Relaxed structures from a DFT study of interstitial H in amorphous In-Ga-Zn oxide (In:Ga:Zn = 1:3:6)

They can include metastable forms and reference structures, such as a clean host or a free molecule. Learned potentials proposed many of the starting structures, and made any amorphous part.

A periodic cell (Ga21HIn7O84Zn42, charge -1), relaxed in HSE06:
155
Lattice="12.5287 0 0 0 12.5287 0 0 0 12.5287" pbc="T T T"
O 4.858 4.216 0.05
O 10.478 5.915 0.007
O 1.609 5.095 0.123
Zn 11.697 1.804 0.239
O 4.655 11.994 0.25
Zn 3.537 5.582 0.543
In 8.471 8.902 0.565
Ga 9.402 12.207 0.628
O 6.387 1.944 0.762
O 7.349 5.139 0.831
O 10.52 3.145 0.959
O 3.208 9.367 1.004
O 6.613 9.7 1.001
Ga 6.278 3.66 1.339
Zn 4.963 8.58 1.321
O 9.695 10.471 1.284
O 0.149 10.031 1.5
Zn 4.961 0.791 1.657
O 0.248 0.945 1.674
Zn 1.915 2.111 1.656
O 0.074 6.639 1.733
Zn 1.465 8.481 1.655
Zn 1.139 11.725 1.848
Ga 1.207 5.231 2.013
Zn 10.687 6.706 1.984
O 8.828 7.535 2.032
O 9.428 0.643 2.169
O 2.901 5.871 2.316
Ga 11.149 10.192 2.505
O 3.333 1.203 2.583
Zn 7.981 5.851 2.565
Zn 6.994 10.809 2.622
O 6.47 0.037 2.693
O 8.109 3.099 2.737
Ga 9.999 3.388 2.676
O 1.01 3.566 2.658
O 5.2 3.626 2.77
Ga 7.825 1.234 2.872
Zn 11.278 0.8 2.987
O 9.892 5.203 3.03
O 4.967 7.995 3.132
O 10.975 8.59 3.351
Ga 3.483 7.041 3.589
O 1.973 8.14 3.595
O 2.001 11.377 3.63
O 11.423 11.563 3.674
Zn 9.067 8.535 3.858
O 7.55 9.649 3.911
O 10.992 2.467 3.952
Ga 2.782 0.457 4.127
Ga 5.321 4.654 4.187
O 7.022 5.451 4.203
Zn 0.07 8.07 4.442
Zn 5.805 9.062 4.509
Zn 2.566 9.735 4.646
O 7.911 1.434 4.715
In 0.637 3.043 4.661
Zn 7.699 3.45 4.748
O 4.264 5.932 4.844
O 1.202 1.094 4.871
Zn 10.135 5.656 4.939
Zn 0.339 11.678 4.958
O 11.912 6.417 5.112
O 4.08 0.476 5.418
O 9.104 7.296 5.354
O 4.318 10.018 5.38
O 1.733 4.655 5.492
O 0.715 9.647 5.479
O 5.75 3.401 5.625
Zn 7.233 6.772 5.66
O 9.157 4.129 5.814
Zn 10.366 2.55 5.913
Ga 8.084 0.283 6.108
Ga 5.133 1.74 6.167
O 8.8 11.135 6.222
O 11.938 3.633 6.279
Ga 0.211 5.326 6.316
O 6.437 8.433 6.286
Zn 3.081 5.73 6.385
Zn 4.745 11.517 6.555
O 3.082 7.583 6.801
O 6.377 0.516 6.887
O 9.586 1.079 6.927
Zn 10.043 7.798 6.958
Zn 7.715 9.735 7.035
O 12.384 11.755 6.979
Zn 4.605 8.646 7.061
Ga 0.248 9.886 7.235
Zn 10.389 11.606 7.271
Zn 5.788 4.389 7.417
O 7.15 5.804 7.355
O 11.082 9.3 7.601
O 10.559 6.05 7.72
In 8.992 4.687 7.83
O 0.755 6.208 7.83
O 4.422 2.014 7.867
O 3.905 4.685 7.857
H 6.888 10.824 8.043
Zn 0.714 0.553 8.182
O 4.281 10.583 8.182
O 1.298 2.514 8.275
O 8.651 8.454 8.318
Ga 3.033 3.071 8.444
Zn 2.091 7.622 8.436
O 7.148 3.393 8.489
O 1.382 9.437 8.543
Zn 6.17 1.592 8.796
Zn 9.386 1.563 8.832
O 10.127 3.327 8.911
Ga 11.893 6.128 8.988
In 7.137 7.169 8.966
O 5.369 8.138 9.008
O 11.43 0.873 9.182
Zn 2.551 10.788 9.204
O 9.672 11.276 9.231
In 12.077 2.946 9.409
Zn 7.728 11.475 9.389
O 1.928 12.515 9.54
In 10.271 9.215 9.62
O 7.804 0.886 9.716
Zn 4 5.578 9.669
Ga 5.13 9.825 9.655
O 8.482 5.679 9.827
Ga 7.285 4.222 10.127
O 2.69 6.826 10.082
O 3.223 3.665 10.23
O 5.921 5.499 10.217
O 11.369 7.402 10.213
O 12.431 4.889 10.278
Ga 10.981 12.07 10.36
O 6.53 10.503 10.532
O 5.605 1.939 10.684
O 11.678 10.418 10.683
O 3.605 9.908 10.792
Zn 9.644 6.68 11
O 8.896 8.461 11.181
Zn 1.717 0.727 11.279
O 0.316 2.222 11.254
O 8.086 3.231 11.425
Zn 1.581 3.679 11.377
Zn 3.036 8.064 11.488
Ga 7.223 1.531 11.579
Ga 4.266 2.777 11.561
In 0.015 6.412 11.938
O 10.659 0.292 11.997
Zn 0.387 9.992 12.019
Zn 6.014 5.913 12.121
O 1.132 8.166 12.172
Zn 6.299 11.219 12.264
O 7.836 12.416 12.265
O 2.775 2.068 12.373
Ga 3.34 10.825 12.441
O 1.668 11.587 12.391
Zn 9.321 4.283 12.523
O 4.616 7.148 12.515

A periodic cell (Ga21HIn7O84Zn42, charge -1), relaxed in r2SCAN:
155
Lattice="12.5287 0 0 0 12.5287 0 0 0 12.5287" pbc="T T T"
O 10.49 5.95 0.037
O 4.901 4.154 0.09
O 1.655 5.084 0.125
Zn 11.737 1.788 0.218
O 4.701 11.996 0.253
Zn 3.574 5.551 0.548
In 8.509 8.851 0.484
Ga 9.515 12.16 0.527
O 7.359 5.155 0.838
O 6.606 1.873 0.883
O 10.592 3.175 0.94
O 6.644 9.668 0.965
O 3.254 9.391 1.089
Zn 4.988 8.559 1.325
O 9.669 10.441 1.293
Ga 6.335 3.64 1.351
Zn 1.896 2.077 1.632
O 0.171 10.001 1.563
Zn 4.968 0.72 1.712
O 0.229 0.928 1.702
Zn 1.513 8.48 1.68
O 0.12 6.637 1.751
Zn 1.143 11.718 1.855
O 9.42 0.652 2.047
Ga 1.248 5.216 2.021
Zn 10.729 6.744 2.004
O 8.822 7.54 2.027
O 2.959 5.826 2.339
Ga 11.139 10.172 2.509
O 3.329 1.184 2.571
O 1.017 3.543 2.641
Zn 7.993 5.847 2.566
Zn 7.087 10.739 2.602
Ga 7.782 1.254 2.702
O 8.168 3.139 2.723
Ga 10.048 3.416 2.658
O 6.488 12.47 2.658
O 5.279 3.524 2.807
Zn 11.223 0.791 2.967
O 9.927 5.236 3.027
O 5.015 7.945 3.132
O 10.975 8.548 3.343
Ga 3.508 7.018 3.617
O 1.991 8.115 3.621
O 1.971 11.377 3.647
O 11.335 11.555 3.688
Zn 9.061 8.498 3.819
O 11 2.473 3.956
O 7.585 9.669 4.011
Ga 2.754 0.465 4.127
Ga 5.329 4.617 4.191
O 7.027 5.441 4.194
Zn 0.083 8.073 4.452
Zn 5.776 9.086 4.479
O 7.83 1.402 4.606
In 0.622 3.053 4.656
Zn 7.711 3.402 4.718
Zn 2.546 9.733 4.664
O 1.179 1.094 4.887
Zn 10.075 5.684 4.93
O 4.284 5.901 4.879
Zn 0.293 11.682 4.928
O 11.821 6.495 5.191
O 4.066 0.51 5.407
O 1.671 4.741 5.431
O 9.046 7.339 5.386
O 4.305 10.036 5.356
O 0.703 9.658 5.478
O 5.763 3.404 5.66
Zn 7.162 6.744 5.65
O 9.135 4.152 5.796
Zn 10.368 2.592 5.916
Ga 8.014 0.33 6.063
Ga 5.129 1.749 6.194
O 11.955 3.621 6.339
Ga 0.158 5.358 6.333
O 6.39 8.434 6.26
Zn 3.036 5.745 6.391
O 8.685 11.186 6.416
Zn 4.681 11.551 6.528
Zn 7.891 9.53 6.68
O 3.075 7.611 6.761
O 6.347 0.488 6.911
O 9.506 1.149 6.869
Zn 10.166 7.762 6.911
O 12.29 11.766 6.918
Zn 4.576 8.698 7.075
Ga 0.276 9.93 7.254
Zn 10.335 11.786 7.345
Zn 5.757 4.43 7.434
O 7.106 5.855 7.38
O 10.596 6.032 7.723
O 11.2 9.173 7.672
O 3.854 4.67 7.848
In 8.95 4.738 7.819
O 0.792 6.232 7.832
O 4.422 1.98 7.907
Zn 0.517 0.569 8.151
O 8.654 8.497 8.227
O 4.269 10.668 8.165
O 1.334 2.36 8.353
Zn 2.107 7.713 8.417
Ga 3.036 3.042 8.472
O 7.096 3.404 8.495
O 1.522 9.577 8.506
Zn 6.151 1.575 8.837
Zn 9.373 1.653 8.825
O 10.078 3.435 8.952
Ga 11.931 6.125 9.001
In 7.152 7.254 9.024
O 5.365 8.22 8.996
O 11.24 0.99 9.078
O 9.82 11.285 9.238
In 12.037 2.955 9.416
Zn 2.461 11.023 9.397
In 10.251 9.184 9.612
Ga 5.09 9.913 9.632
O 7.821 0.987 9.727
Zn 3.971 5.574 9.673
O 8.456 5.699 9.817
O 0.685 12.025 9.81
O 2.677 6.854 10.042
Zn 8.09 11.62 9.958
H 3.069 0.044 10.067
Ga 7.264 4.239 10.129
O 3.233 3.67 10.248
O 5.887 5.515 10.229
O 11.374 7.369 10.244
O 12.48 4.875 10.286
Ga 11.363 12.008 10.318
O 6.551 10.631 10.398
O 5.636 1.935 10.762
O 3.624 9.912 10.832
Zn 9.655 6.623 10.991
O 11.365 10.243 11.04
O 8.71 8.346 11.061
Zn 1.771 0.62 11.157
O 0.348 2.177 11.217
Zn 1.572 3.638 11.407
O 8.09 3.279 11.451
Zn 3.068 8.057 11.463
Ga 7.281 1.556 11.604
Ga 4.242 2.745 11.577
O 10.765 0.289 11.918
In 0.053 6.421 11.949
Zn 6.034 5.911 12.13
Zn 0.372 9.965 12.059
O 7.934 12.322 12.093
O 1.199 8.17 12.197
Zn 6.306 11.18 12.239
O 2.753 2.038 12.377
O 1.673 11.551 12.439
Zn 9.36 4.301 12.524
O 4.615 7.136 12.51
Ga 3.359 10.827 12.489

A periodic cell (Ga21HIn7O84Zn42, charge -1), relaxed in HSE06:
155
Lattice="12.5287 0 0 0 12.5287 0 0 0 12.5287" pbc="T T T"
O 10.486 5.935 0.015
O 4.886 4.151 0.081
O 1.639 5.082 0.121
Zn 11.737 1.778 0.221
O 4.707 11.973 0.271
In 8.521 8.86 0.501
Ga 9.511 12.166 0.529
Zn 3.564 5.546 0.551
O 7.336 5.147 0.844
O 6.593 1.882 0.871
O 10.586 3.163 0.949
O 6.658 9.668 0.959
O 3.252 9.378 1.062
Ga 6.315 3.637 1.342
Zn 4.989 8.555 1.321
O 9.674 10.448 1.292
Zn 1.91 2.08 1.647
O 0.169 10.003 1.56
Zn 4.98 0.714 1.715
O 0.24 0.931 1.702
O 0.099 6.619 1.737
Zn 1.512 8.48 1.671
Zn 1.14 11.716 1.854
O 9.423 0.649 2.05
Ga 1.236 5.215 2.01
Zn 10.715 6.719 1.991
O 8.825 7.533 2.018
O 2.934 5.843 2.327
Ga 11.143 10.176 2.507
O 3.34 1.181 2.58
Zn 7.99 5.833 2.559
Zn 7.098 10.746 2.591
Ga 7.8 1.251 2.728
O 8.169 3.126 2.733
Ga 10.042 3.409 2.662
O 1.025 3.552 2.652
O 6.507 12.481 2.664
O 5.269 3.543 2.799
Zn 11.231 0.794 2.963
O 9.919 5.226 3.034
O 4.995 7.959 3.132
O 10.971 8.562 3.342
Ga 3.498 7.02 3.605
O 1.985 8.117 3.617
O 1.972 11.388 3.654
O 11.348 11.558 3.678
Zn 9.06 8.494 3.816
O 10.999 2.471 3.95
O 7.578 9.663 3.994
Ga 2.753 0.473 4.131
Ga 5.328 4.618 4.19
O 7.021 5.44 4.194
Zn 0.073 8.081 4.453
Zn 5.774 9.085 4.481
O 7.846 1.4 4.622
In 0.626 3.058 4.655
Zn 7.709 3.405 4.723
Zn 2.541 9.736 4.654
O 1.185 1.112 4.883
Zn 10.082 5.682 4.937
O 4.267 5.892 4.853
Zn 0.293 11.683 4.931
O 11.829 6.494 5.198
O 4.056 0.517 5.416
O 1.675 4.727 5.444
O 9.057 7.344 5.39
O 4.3 10.032 5.361
O 0.701 9.663 5.484
O 5.755 3.397 5.652
Zn 7.183 6.738 5.655
O 9.132 4.151 5.809
Zn 10.366 2.59 5.904
Ga 8.014 0.336 6.081
Ga 5.124 1.748 6.199
O 11.95 3.632 6.307
Ga 0.168 5.355 6.33
O 6.396 8.427 6.254
Zn 3.049 5.734 6.386
O 8.669 11.189 6.422
Zn 4.659 11.549 6.526
Zn 7.893 9.523 6.696
O 3.092 7.592 6.78
O 6.347 0.503 6.914
O 9.511 1.146 6.879
Zn 10.168 7.756 6.931
O 12.285 11.77 6.919
Zn 4.581 8.695 7.073
Ga 0.266 9.938 7.254
Zn 10.326 11.774 7.348
Zn 5.764 4.412 7.431
O 7.117 5.841 7.38
O 10.584 6.028 7.734
O 11.188 9.191 7.673
O 3.86 4.658 7.846
In 8.958 4.731 7.824
O 0.776 6.228 7.833
O 4.414 1.985 7.903
Zn 0.504 0.579 8.157
O 8.657 8.494 8.242
O 4.269 10.671 8.169
O 1.32 2.378 8.356
Zn 2.097 7.708 8.416
Ga 3.028 3.041 8.469
O 7.103 3.406 8.499
O 1.514 9.575 8.494
Zn 6.146 1.577 8.843
Zn 9.379 1.659 8.829
O 10.089 3.441 8.955
Ga 11.922 6.119 9.002
In 7.154 7.242 8.994
O 5.4 8.236 8.992
O 11.242 0.999 9.1
O 9.824 11.287 9.247
In 12.036 2.954 9.44
Zn 2.46 11.012 9.397
In 10.262 9.194 9.617
Ga 5.097 9.919 9.628
O 7.823 1 9.736
Zn 3.97 5.565 9.662
O 8.449 5.712 9.815
O 0.691 12.031 9.805
O 2.699 6.861 10.037
Zn 8.095 11.638 9.966
H 3.086 0.06 10.075
Ga 7.27 4.249 10.123
O 3.231 3.662 10.241
O 5.89 5.51 10.224
O 11.376 7.37 10.236
O 12.469 4.877 10.285
Ga 11.372 12.008 10.321
O 6.549 10.648 10.388
O 5.627 1.926 10.763
O 3.633 9.912 10.826
Zn 9.654 6.649 10.983
O 11.386 10.245 11.021
O 8.751 8.382 11.09
Zn 1.772 0.617 11.163
O 0.345 2.184 11.224
O 8.082 3.286 11.445
Zn 1.582 3.632 11.409
Zn 3.066 8.057 11.468
Ga 7.273 1.565 11.603
Ga 4.238 2.743 11.568
O 10.771 0.275 11.925
In 0.043 6.411 11.946
Zn 6.018 5.898 12.124
Zn 0.375 9.955 12.06
O 7.935 12.335 12.097
O 1.186 8.15 12.194
Zn 6.313 11.178 12.23
O 2.754 2.051 12.379
O 1.682 11.544 12.439
Zn 9.374 4.28 12.509
O 4.612 7.125 12.517
Ga 3.363 10.824 12.479

A periodic cell (Ga21HIn7O84Zn42, charge -1), relaxed in r2SCAN:
155
Lattice="12.5287 0 0 0 12.5287 0 0 0 12.5287" pbc="T T T"
O 10.45 5.938 0.022
O 4.865 4.131 0.051
Zn 9.251 4.314 0.079
O 1.643 5.127 0.106
In 8.627 8.849 0.149
O 4.708 11.994 0.193
Zn 11.691 1.834 0.266
Zn 3.654 5.562 0.512
Ga 9.448 12.194 0.614
O 6.54 1.909 0.891
O 7.383 5.105 0.859
O 3.239 9.318 0.908
O 6.751 9.633 0.915
O 10.558 3.21 0.969
Zn 5.079 8.598 1.248
Ga 6.237 3.687 1.315
O 0.101 10.081 1.515
O 9.532 10.546 1.497
Zn 1.429 8.477 1.642
Zn 5.055 0.663 1.702
O 0.266 0.988 1.7
Zn 1.96 2.123 1.654
O 0.096 6.662 1.753
O 8.836 7.622 1.94
Zn 1.132 11.764 1.855
Ga 1.268 5.261 1.991
Zn 10.681 6.777 1.96
O 9.461 0.76 2.073
O 2.965 5.922 2.273
O 3.386 1.146 2.523
Zn 7.994 5.941 2.531
Zn 7.441 10.683 2.467
Ga 11.095 10.233 2.556
O 6.626 12.389 2.564
Ga 10.026 3.446 2.699
O 1.102 3.591 2.658
Ga 7.798 1.257 2.772
O 8.164 3.123 2.798
O 5.215 3.632 2.801
Zn 11.262 0.842 2.983
O 9.91 5.274 3.036
O 5 8.095 3.087
O 10.995 8.601 3.366
Ga 3.531 7.113 3.533
O 1.985 8.186 3.568
O 1.981 11.407 3.639
O 11.387 11.616 3.726
Zn 9.053 8.482 3.78
O 11.036 2.511 3.968
Ga 2.803 0.491 4.104
O 7.656 9.738 4.057
Ga 5.338 4.713 4.187
O 7.034 5.517 4.176
Zn 0.089 8.068 4.409
Zn 5.844 9.194 4.424
Zn 2.572 9.765 4.632
O 7.763 1.384 4.672
In 0.652 3.102 4.662
Zn 7.688 3.431 4.729
O 4.288 6.027 4.842
O 1.243 1.138 4.892
Zn 10.108 5.725 4.942
Zn 0.347 11.758 4.942
O 11.896 6.46 5.122
O 4.121 0.53 5.375
O 9.076 7.374 5.411
O 4.318 10.05 5.356
O 1.728 4.746 5.509
O 0.731 9.652 5.486
O 5.756 3.465 5.647
Zn 7.194 6.77 5.668
O 9.146 4.15 5.768
Zn 10.392 2.607 5.939
Ga 8.02 0.31 6.112
Ga 5.145 1.795 6.179
O 6.392 8.461 6.215
O 11.963 3.668 6.306
Ga 0.188 5.387 6.347
Zn 3.081 5.826 6.362
Zn 4.766 11.563 6.484
O 8.65 11.174 6.556
O 2.987 7.699 6.814
Zn 7.854 9.513 6.788
O 6.329 0.496 6.938
O 9.575 1.093 6.862
Zn 10.031 7.817 7.038
Zn 4.61 8.633 7.012
O 12.356 11.787 6.957
Ga 0.153 9.918 7.172
O 7.113 5.881 7.393
Zn 10.362 11.723 7.373
Zn 5.763 4.469 7.453
O 10.561 6.052 7.666
O 11.068 9.303 7.713
In 8.945 4.703 7.782
O 4.403 2.05 7.873
O 3.869 4.778 7.863
O 0.708 6.3 7.872
Zn 0.733 0.624 8.094
O 4.346 10.648 8.144
O 1.314 2.544 8.226
Ga 3.03 3.146 8.42
O 8.594 8.505 8.396
O 7.095 3.37 8.456
Zn 2.132 7.549 8.49
O 1.289 9.55 8.646
O 10.175 3.314 8.748
Zn 6.145 1.584 8.815
Zn 9.391 1.598 8.792
O 5.329 8.142 8.925
Ga 11.814 6.145 9.008
O 11.464 0.901 9.116
In 7.126 7.151 9.178
Zn 2.718 10.957 9.179
O 9.772 11.35 9.337
In 12.093 2.986 9.367
H 0.651 9.752 9.396
O 1.847 0.011 9.531
Ga 5.143 9.799 9.625
O 7.832 0.991 9.706
O 8.568 5.495 9.737
Zn 4.023 5.594 9.761
In 10.195 9.254 9.791
Zn 8.004 11.638 9.989
Ga 7.275 4.176 10.118
O 2.705 6.867 10.146
O 3.202 3.68 10.229
O 5.908 5.438 10.225
O 12.419 4.909 10.274
O 11.235 7.383 10.26
Ga 11.211 12.092 10.341
O 12.034 10.436 10.439
O 6.554 10.556 10.424
O 5.59 1.861 10.736
O 3.61 9.954 10.739
Zn 9.487 6.609 11.033
O 0.279 2.227 11.241
Zn 1.676 0.74 11.289
O 7.685 7.443 11.319
O 8.095 3.219 11.443
Zn 1.556 3.682 11.404
Ga 4.233 2.756 11.54
Ga 7.226 1.561 11.634
Zn 3.047 8.08 11.591
O 10.826 0.16 12.035
In 12.502 6.416 11.958
Zn 6.328 6.245 12.072
Zn 0.369 10.039 12.076
O 7.921 12.363 12.101
O 1.085 8.198 12.167
Zn 6.334 11.133 12.281
O 2.732 2.06 12.353
Ga 3.361 10.842 12.422
O 1.688 11.613 12.414
O 4.666 7.135 12.497

A periodic cell (Ga21HIn7O84Zn42, charge -1), relaxed in HSE06:
155
Lattice="12.5287 0 0 0 12.5287 0 0 0 12.5287" pbc="T T T"
O 4.859 4.139 0.033
O 10.454 5.924 0.004
Zn 9.244 4.301 0.078
O 1.629 5.126 0.103
In 8.623 8.846 0.139
O 4.707 11.968 0.216
Zn 11.687 1.831 0.264
Zn 3.655 5.561 0.523
Ga 9.442 12.197 0.615
O 6.502 1.921 0.858
O 7.379 5.093 0.862
O 3.232 9.305 0.896
O 6.758 9.63 0.902
O 10.543 3.198 0.975
Zn 5.076 8.594 1.25
Ga 6.221 3.685 1.298
O 0.097 10.079 1.509
O 9.537 10.55 1.49
Zn 1.421 8.468 1.636
Zn 5.068 0.667 1.698
O 0.277 0.992 1.69
Zn 1.973 2.125 1.663
O 0.082 6.65 1.742
Zn 10.669 6.753 1.944
O 8.842 7.618 1.927
Zn 1.123 11.759 1.853
Ga 1.259 5.261 1.981
O 9.473 0.751 2.079
O 2.941 5.942 2.262
O 3.401 1.156 2.534
Zn 7.993 5.934 2.527
Ga 11.095 10.237 2.548
Zn 7.451 10.683 2.453
O 6.652 12.402 2.558
Ga 10.02 3.438 2.703
O 1.107 3.601 2.665
Ga 7.833 1.238 2.817
O 8.164 3.099 2.809
O 5.204 3.669 2.781
Zn 11.279 0.846 2.979
O 9.904 5.262 3.041
O 4.979 8.105 3.09
O 10.995 8.62 3.372
Ga 3.52 7.115 3.527
O 1.979 8.189 3.569
O 1.986 11.42 3.64
O 11.408 11.618 3.709
Zn 9.057 8.483 3.777
O 11.035 2.509 3.962
O 7.648 9.729 4.033
Ga 2.803 0.501 4.102
Ga 5.341 4.718 4.182
O 7.031 5.518 4.18
Zn 0.081 8.082 4.419
Zn 5.841 9.194 4.428
Zn 2.572 9.772 4.62
O 7.784 1.376 4.697
In 0.658 3.109 4.659
Zn 7.687 3.434 4.734
O 4.271 6.017 4.82
O 1.245 1.154 4.877
Zn 10.115 5.724 4.945
Zn 0.352 11.759 4.945
O 11.9 6.469 5.138
O 4.11 0.54 5.381
O 9.087 7.377 5.413
O 4.314 10.052 5.362
O 1.727 4.736 5.52
O 0.736 9.664 5.5
O 5.751 3.458 5.634
Zn 7.215 6.767 5.681
O 9.143 4.146 5.782
Zn 10.392 2.603 5.932
Ga 8.017 0.313 6.141
Ga 5.134 1.799 6.183
O 6.396 8.457 6.207
O 11.961 3.677 6.275
Ga 0.193 5.385 6.346
Zn 3.089 5.818 6.357
Zn 4.743 11.568 6.486
O 8.63 11.171 6.563
O 3.003 7.684 6.827
Zn 7.85 9.501 6.819
O 6.321 0.51 6.94
O 9.577 1.086 6.875
Zn 10.043 7.808 7.05
Zn 4.616 8.634 7.016
O 12.35 11.794 6.961
Ga 0.145 9.933 7.177
Zn 5.772 4.462 7.447
O 7.124 5.875 7.403
Zn 10.349 11.708 7.375
O 10.56 6.044 7.674
O 11.063 9.317 7.713
In 8.954 4.7 7.787
O 4.39 2.056 7.866
O 3.874 4.767 7.858
O 0.698 6.294 7.874
Zn 0.723 0.628 8.118
O 1.299 2.559 8.242
O 4.345 10.655 8.151
Ga 3.022 3.147 8.418
O 8.604 8.493 8.406
O 7.097 3.368 8.455
Zn 2.115 7.549 8.485
O 1.275 9.563 8.649
O 10.191 3.319 8.748
Zn 6.141 1.586 8.814
Zn 9.402 1.604 8.799
O 5.369 8.165 8.92
Ga 11.811 6.139 9.01
O 11.464 0.903 9.145
In 7.135 7.145 9.182
Zn 2.717 10.951 9.191
O 9.771 11.341 9.345
In 12.091 2.985 9.392
H 0.64 9.762 9.396
O 1.863 0.018 9.531
Ga 5.15 9.809 9.623
O 7.836 1.002 9.711
O 8.572 5.49 9.731
Zn 4.025 5.584 9.747
In 10.196 9.254 9.8
Zn 8.011 11.655 10.008
Ga 7.279 4.18 10.107
O 2.73 6.878 10.131
O 3.204 3.676 10.222
O 5.916 5.438 10.214
O 12.412 4.912 10.275
O 11.235 7.385 10.25
Ga 11.199 12.084 10.35
O 12.029 10.437 10.443
O 6.551 10.576 10.417
O 5.577 1.849 10.726
O 3.622 9.956 10.74
Zn 9.494 6.611 11.021
O 0.282 2.234 11.248
Zn 1.686 0.739 11.292
O 7.69 7.433 11.316
O 8.081 3.222 11.434
Zn 1.571 3.678 11.408
Ga 4.237 2.758 11.531
Ga 7.212 1.568 11.627
Zn 3.05 8.075 11.588
O 10.816 0.157 12.036
In 12.496 6.407 11.956
Zn 6.327 6.239 12.062
Zn 0.375 10.027 12.074
O 7.919 12.377 12.106
O 1.076 8.18 12.16
O 2.739 2.069 12.349
Zn 6.336 11.134 12.274
Ga 3.361 10.831 12.424
O 1.696 11.605 12.412
O 4.671 7.128 12.505
